Relaxed structures: P4/nmm WO3(001) on C2/c BiVO4(010)

1 cell of WO3(001) on 1 of BiVO4(010), with [010] along [001]; the film is strained by −3.5% and −3.6% in the plane and +3.0% along its normal. The learned potential PET-MAD placed the film on the substrate, for up to three pairs of terminations. DFT then relaxed up to 6 Å on each side of the interface, with the rest of the substrate held and the rest of the film rigid, and the same atoms of each slab alone.

The interface (8 Bi, 68 O, 8 V and 12 W atoms), relaxed in r2SCAN+rVV10:
96
Lattice="5.1104 0 0 0.0016 5.1177 0 0 0 61.44" pbc="T T F"
O 2.017 1.145 6.88
O 0.517 3.979 6.885
V 1.276 0.001 7.822
Bi 3.841 2.563 7.856
O 5.075 0.831 8.728
O 2.606 4.291 8.709
O 2.585 1.801 9.668
O 5.09 3.321 9.661
V 1.279 2.558 10.563
Bi 3.837 5.117 10.565
O 0.594 1.327 11.509
O 1.96 3.794 11.503
O 3.12 1.288 12.611
O 4.547 3.829 12.611
Bi 1.278 0 13.528
V 3.834 2.559 13.533
O 0 1.835 14.449
O 2.557 3.282 14.449
O 2.556 0.724 15.488
O 0.001 4.394 15.488
V 3.833 0 16.404
Bi 1.278 2.559 16.409
O 4.546 1.271 17.326
O 3.121 3.847 17.326
O 1.991 1.271 18.393
O 0.566 3.847 18.393
V 1.278 0 19.315
Bi 3.834 2.559 19.31
O 0.001 0.724 20.231
O 2.556 4.394 20.231
O 2.555 1.835 21.27
O 0.001 3.282 21.27
Bi 3.833 0 22.191
V 1.278 2.559 22.186
O 0.565 1.288 23.108
O 1.992 3.83 23.108
O 3.137 1.3 24.186
O 4.509 3.794 24.23
V 3.841 2.529 25.138
Bi 1.31 0.006 25.153
O 0.051 1.831 26.02
O 2.545 3.3 26.054
O 2.657 0.797 26.927
O 0.16 4.368 27.147
Bi 1.368 2.615 27.86
V 3.833 5.106 27.965
O 2.977 3.899 28.79
O 4.331 1.125 29.042
O 0.514 3.764 29.991
W 0.649 3.81 31.681
O 1.674 0.254 31.916
O 2.206 2.756 31.924
O 4.736 2.231 32.092
O 4.18 4.814 32.07
W 3.212 1.243 32.44
O 0.684 3.82 34.023
O 3.13 1.256 34.162
W 0.651 3.813 35.755
O 1.668 0.226 36.108
O 4.728 2.284 36.107
O 2.174 2.785 36.108
O 4.227 4.841 36.103
W 3.199 1.253 36.445
O 0.643 3.812 38.069
O 3.202 1.255 38.182
W 0.644 3.812 39.806
O 1.668 0.226 40.147
O 4.728 2.284 40.146
O 2.174 2.785 40.147
O 4.227 4.841 40.141
W 3.199 1.253 40.484
O 0.643 3.812 42.108
O 3.202 1.255 42.22
W 0.644 3.812 43.845
O 1.668 0.226 44.186
O 4.728 2.284 44.185
O 2.174 2.785 44.186
O 4.227 4.841 44.18
W 3.199 1.253 44.523
O 0.643 3.812 46.147
O 3.202 1.255 46.259
W 0.644 3.812 47.883
O 1.668 0.226 48.224
O 4.728 2.284 48.224
O 2.174 2.785 48.224
O 4.227 4.841 48.219
W 3.199 1.253 48.561
O 0.643 3.81 50.174
O 3.201 1.254 50.296
W 0.648 3.812 51.89
O 1.651 0.198 52.367
O 4.749 2.31 52.379
O 2.145 2.803 52.375
O 4.255 4.819 52.376
W 3.203 1.252 52.715
O 3.194 1.255 54.399

The strained slab of P4/nmm WO3(001) alone (36 O and 12 W atoms), relaxed in r2SCAN+rVV10:
48
Lattice="5.1104 0 0 0.0016 5.1177 0 0 0 38.4" pbc="T T F"
O 0.642 3.751 7.019
W 0.647 3.75 8.703
O 1.686 0.197 9.044
O 4.716 2.185 9.049
O 2.209 2.707 9.043
O 4.195 4.792 9.052
W 3.201 1.191 9.528
O 0.651 3.749 11.107
O 3.198 1.194 11.249
W 0.648 3.75 12.839
O 1.67 0.164 13.197
O 4.73 2.222 13.197
O 2.176 2.723 13.197
O 4.229 4.779 13.192
W 3.201 1.191 13.534
O 0.645 3.75 15.159
O 3.204 1.194 15.271
W 0.646 3.75 16.895
O 1.67 0.164 17.236
O 4.73 2.222 17.235
O 2.176 2.723 17.236
O 4.229 4.779 17.231
W 3.201 1.191 17.573
O 0.645 3.75 19.198
O 3.204 1.194 19.31
W 0.646 3.75 20.934
O 1.67 0.164 21.275
O 4.73 2.222 21.274
O 2.176 2.723 21.275
O 4.229 4.779 21.269
W 3.201 1.191 21.612
O 0.645 3.75 23.236
O 3.204 1.194 23.349
W 0.646 3.75 24.973
O 1.67 0.164 25.314
O 4.73 2.222 25.313
O 2.176 2.723 25.314
O 4.229 4.779 25.308
W 3.201 1.191 25.651
O 0.645 3.748 27.263
O 3.203 1.193 27.386
W 0.65 3.751 28.979
O 1.654 0.137 29.457
O 4.751 2.248 29.468
O 2.148 2.741 29.464
O 4.258 4.757 29.465
W 3.206 1.19 29.804
O 3.197 1.194 31.489

The interface (8 Bi, 68 O, 8 V and 12 W atoms), relaxed in r2SCAN+rVV10:
96
Lattice="5.1104 0 0 0.0016 5.1177 0 0 0 61.44" pbc="T T F"
O 2.406 1.825 6.871
O 0.123 3.327 6.9
V 1.275 2.559 7.826
Bi 3.843 5.098 7.857
O 0.452 1.229 8.712
O 2.111 3.873 8.723
O 3.075 1.259 9.668
O 4.592 3.86 9.669
Bi 1.28 0.001 10.572
V 3.83 2.558 10.568
O 5.068 1.871 11.508
O 2.597 3.245 11.513
O 2.556 0.724 12.6
O 0.001 4.394 12.6
V 3.833 0 13.516
Bi 1.278 2.559 13.521
O 4.546 1.271 14.438
O 3.121 3.847 14.438
O 1.991 1.271 15.506
O 0.566 3.847 15.506
V 1.278 0 16.428
Bi 3.834 2.559 16.423
O 0.001 0.724 17.344
O 2.556 4.394 17.344
O 2.555 1.835 18.382
O 0.001 3.282 18.382
Bi 3.833 0 19.303
V 1.278 2.559 19.298
O 0.565 1.288 20.22
O 1.992 3.83 20.22
O 3.12 1.288 21.288
O 4.547 3.829 21.288
Bi 1.278 0 22.205
V 3.834 2.559 22.21
O 0 1.835 23.126
O 2.557 3.282 23.126
O 2.594 0.681 24.229
O 5.092 4.419 24.187
V 3.859 0.008 25.138
Bi 1.27 2.591 25.155
O 4.554 1.324 26.021
O 3.094 3.829 26.054
O 0.485 3.942 26.94
O 2.017 1.444 27.153
Bi 3.772 2.655 27.868
V 1.287 0.004 27.974
O 2.508 4.273 28.791
O 0.153 0.496 29.056
O 2.597 1.815 29.995
W 2.656 1.945 31.686
O 4.214 2.984 31.896
O 1.611 3.51 31.959
O 3.661 0.372 32.071
O 1.078 0.929 32.104
W 0.099 4.515 32.447
O 2.693 1.98 34.028
O 0.1 4.429 34.169
W 2.682 1.947 35.76
O 3.702 0.41 36.114
O 1.15 0.913 36.108
O 4.209 2.969 36.113
O 1.652 3.47 36.113
W 0.124 4.501 36.45
O 2.677 1.942 38.075
O 0.127 4.499 38.187
W 2.678 1.942 39.811
O 1.15 0.913 40.147
O 3.702 0.41 40.152
O 4.209 2.969 40.152
O 1.652 3.47 40.152
W 0.124 4.501 40.489
O 2.677 1.942 42.114
O 0.127 4.499 42.226
W 2.678 1.942 43.85
O 3.702 0.41 44.191
O 1.15 0.913 44.186
O 4.209 2.969 44.191
O 1.652 3.47 44.19
W 0.124 4.501 44.528
O 2.677 1.942 46.153
O 0.127 4.499 46.265
W 2.678 1.942 47.889
O 3.702 0.41 48.23
O 1.15 0.913 48.224
O 4.209 2.969 48.23
O 1.652 3.47 48.229
W 0.124 4.501 48.567
O 2.677 1.944 50.179
O 0.126 4.499 50.302
W 2.682 1.942 51.895
O 3.686 0.438 52.373
O 1.178 0.935 52.382
O 4.18 2.951 52.38
O 1.673 3.444 52.384
W 0.129 4.502 52.721
O 0.119 4.499 54.405
